Relaxed point defects in Sr2MgTeO6 (C2/m)

Each is one defect in a periodic cell, named by the atoms that it adds and removes. Nearby atoms may have rearranged, and its site needn't be the most stable one. Unless it was free, the lattice is the bulk crystal's, which may come from another functional.

One O vacancy (Mg6O35Sr12Te6, charge +2), loosely relaxed in r2SCAN:
59
Lattice="9.6937 0 0.0006 -1.5829 8.3945 -4.5879 1.5829 8.3945 4.5879" pbc="T T T"
O 0.089 8.511 -3.493
Sr 4.752 8.32 -3.443
O 2.42 7.067 -3.344
O 7.322 7.092 -3.253
O 2.496 9.773 -3.317
Te 6.472 5.635 -2.293
Te 1.597 8.43 -2.279
Te 6.4 11.274 -2.224
O 5.686 9.734 -1.41
Sr 8.107 2.876 -1.283
O 0.774 4.198 -1.297
O 5.646 4.212 -1.301
O 0.759 12.606 -1.296
O 5.498 12.592 -1.322
Sr 3.232 5.602 -1.168
O 5.551 6.903 -1.209
O 0.722 7.081 -1.244
O 0.767 9.777 -1.219
O 3.107 2.816 -1.066
O 3.083 8.403 -1.067
O 7.902 11.077 -1.105
Sr 3.119 11.197 -1.078
Sr 8.129 14.034 -1.114
O 7.933 5.607 -1.04
Sr 8.135 8.342 -1.027
O 3.048 14.016 -1.015
Mg 4.884 2.794 -0.008
Mg 0.035 5.592 -0.01
Mg 4.826 8.384 0.007
Mg 0.002 11.204 0.001
Mg 4.803 14.015 0.019
O 6.804 2.58 0.924
O 1.806 5.537 1.007
O 6.604 14.015 1.038
Sr 1.76 2.839 1.123
Sr 6.392 5.727 1.109
Sr 1.629 8.396 1.121
O 6.623 8.378 1.051
O 1.737 11.194 1.087
O 9.05 3.905 1.191
O 4.11 12.521 1.234
O 8.96 12.741 1.182
Sr 1.627 14.003 1.17
O 4.191 4.235 1.284
O 4.096 6.954 1.281
O 8.963 7.011 1.322
O 8.943 9.74 1.275
O 4.075 9.83 1.268
Sr 6.431 11.176 1.264
Te 3.231 5.581 2.284
Te 8.067 8.397 2.334
Te 3.214 11.202 2.303
O 2.279 6.903 3.283
O 7.14 9.737 3.321
O 7.175 7.046 3.351
Sr 4.834 8.4 3.444
O 2.302 9.892 3.401
O 9.507 8.442 3.621
Mg 1.648 8.281 4.472

One O vacancy (Mg6O35Sr12Te6), loosely relaxed in r2SCAN:
59
Lattice="9.6937 0 0.0006 -1.5829 8.3945 -4.5879 1.5829 8.3945 4.5879" pbc="T T T"
O 0.128 8.498 -3.554
Sr 4.778 8.369 -3.387
O 2.438 7.029 -3.344
O 2.515 9.732 -3.298
O 7.35 7.119 -3.208
Te 6.554 11.053 -2.368
Te 6.473 5.649 -2.301
Te 1.587 8.402 -2.286
O 0.753 4.236 -1.368
O 5.598 4.209 -1.374
O 5.666 12.482 -1.352
O 5.491 6.905 -1.259
O 0.651 7.063 -1.3
O 0.725 12.646 -1.315
Sr 8.043 2.905 -1.173
Sr 3.244 5.57 -1.18
O 0.728 9.746 -1.243
O 5.495 9.813 -1.189
Sr 3.308 11.18 -1.185
Sr 8.052 13.866 -1.198
O 3.027 2.811 -0.992
O 7.875 5.64 -0.988
O 3.028 8.332 -1.026
Sr 8.111 8.387 -1.04
O 3.078 13.938 -1.026
O 7.962 11.199 -0.942
Mg 4.848 2.792 -0.031
Mg 0.017 5.608 -0.004
Mg 4.841 8.361 0.026
Mg 0.019 11.212 0.013
Mg 4.873 13.939 -0.03
O 6.578 2.804 0.974
O 1.83 5.629 0.977
O 6.67 8.376 1.027
O 1.806 11.186 0.996
O 6.652 14.039 0.982
Sr 1.62 8.423 1.139
Sr 6.442 11.135 1.089
Sr 1.629 14.002 1.132
Sr 1.67 2.846 1.166
O 9.036 4.155 1.206
Sr 6.482 5.526 1.169
O 4.182 12.463 1.236
O 9.05 12.779 1.239
O 4.114 4.225 1.254
O 4.181 6.928 1.311
O 9.038 7.084 1.334
O 4.049 9.742 1.39
O 8.98 9.78 1.353
Te 3.237 5.588 2.274
Te 8.071 8.403 2.342
Te 3.198 11.19 2.305
O 2.337 6.943 3.295
O 7.169 7.015 3.312
O 7.081 9.714 3.311
O 2.196 9.942 3.403
Sr 4.853 8.366 3.453
O 9.453 8.466 3.687
Mg 1.599 8.307 4.502

One O vacancy (Mg13O77Sr26Te13, charge +1, atomic moments summing to 0.7 μB), loosely relaxed in r2SCAN:
129
Lattice="8.0127 2.7982 9.1761 8.1108 8.3945 -4.5873 -6.5279 5.5963 9.1752" pbc="T T T"
O 5.52 6.94 -1.252
O 5.542 9.806 -1.304
Sr 8.13 8.368 -1.032
Mg 4.835 8.392 0.015
O 1.806 5.621 1.008
O 6.646 8.41 1.024
Sr 1.713 2.881 1.171
Sr 6.444 5.611 1.166
Sr 6.461 11.195 1.172
O 4.122 4.259 1.298
O 4.139 6.968 1.314
O 8.982 7.074 1.289
O 4.153 9.845 1.284
O 8.98 9.765 1.314
Te 3.217 5.624 2.309
Te 8.061 8.411 2.318
Te 3.223 11.187 2.275
O 2.305 1.38 3.34
O 2.296 4.268 3.308
O 2.288 6.964 3.313
O 7.149 7.051 3.31
O 2.291 9.846 3.273
O 7.138 9.761 3.315
O 11.999 9.872 3.329
O 2.295 12.54 3.271
Sr -0.011 5.617 3.445
Sr 4.826 8.409 3.446
Sr 9.66 11.219 3.445
Sr 4.83 2.821 3.454
O -0.185 2.75 3.592
O 4.629 5.608 3.601
O 9.477 8.408 3.602
O 4.617 11.201 3.587
Mg 1.603 2.819 4.614
Mg 6.426 5.615 4.592
Mg 1.578 8.425 4.588
Mg 11.267 8.402 4.597
Mg 6.414 11.215 4.588
O 3.404 2.806 5.601
O -1.467 5.618 5.581
O 8.213 5.599 5.619
O 3.371 8.435 5.592
O 13.077 8.448 5.592
O 8.203 11.229 5.597
O 3.298 14.108 5.639
Sr 3.174 5.622 5.746
Sr 8.025 8.431 5.744
Sr -1.68 8.405 5.751
O 0.898 9.957 5.838
Sr 3.202 11.203 5.757
Sr 12.781 11.16 5.753
O 5.64 12.687 5.842
O 5.731 4.169 5.9
O 0.865 4.276 5.874
O 10.574 6.927 5.869
O 0.856 6.991 5.896
O 5.706 7.082 5.871
O 5.702 9.788 5.895
O 10.524 9.847 5.888
O 10.547 12.556 5.88
O 0.835 12.7 5.946
Te 4.803 2.831 6.913
Te -0.061 5.622 6.885
Te 9.629 5.616 6.907
Te 4.783 8.429 6.884
Te -0.055 11.247 6.889
Te 9.615 11.216 6.891
Te 4.774 14.031 6.899
O 3.851 4.177 7.879
O -0.981 4.261 7.878
O -0.998 6.959 7.89
O 8.74 7.011 7.863
O 3.866 7.07 7.879
O -0.942 9.843 7.856
O 3.862 9.774 7.894
O 8.69 9.877 7.897
O 8.712 12.576 7.886
O 3.862 12.665 7.887
O 8.667 4.319 7.986
Sr -3.273 5.606 8.04
Sr 6.38 5.685 7.955
Sr 1.549 8.427 8.021
Sr 11.246 8.406 8.023
Sr 6.394 11.229 8.027
O 1.345 5.621 8.183
O -3.484 8.418 8.185
O 6.196 8.412 8.182
O 1.362 11.241 8.18
O 11.04 11.202 8.175
O 6.209 14.001 8.172
O 6.204 2.881 8.255
Mg 3.146 5.614 9.167
Mg -1.67 8.418 9.173
Mg 8.014 8.421 9.17
Mg 3.166 11.208 9.19
Mg 8.01 14.009 9.187
O 4.977 5.575 10.123
O 0.121 8.409 10.177
O 4.964 11.204 10.18
O 9.825 13.997 10.16
Sr -0.095 5.622 10.336
Sr 4.748 8.432 10.323
Sr 9.605 11.2 10.331
Sr 4.779 14.02 10.348
O 7.375 6.895 10.412
O -2.421 6.984 10.477
O 2.461 7.057 10.476
O 2.449 9.765 10.474
O 7.283 9.827 10.498
O 7.299 12.547 10.474
O 7.333 15.462 10.526
Te 6.379 5.597 11.468
Te 1.534 8.409 11.473
Te 6.369 11.2 11.482
O 5.493 6.956 12.439
O 0.607 7.065 12.48
O 0.616 9.76 12.482
O 5.432 9.863 12.492
O 5.46 12.567 12.475
Sr 3.124 5.599 12.606
Sr 3.133 11.214 12.625
Sr 7.974 13.965 12.609
O 2.951 8.401 12.766
O 7.781 11.205 12.78
Mg 9.64 16.691 13.661
Mg 4.743 8.405 13.774
Sr 1.51 8.419 14.892
O 4.052 6.943 15.047
O 3.984 9.811 15.118
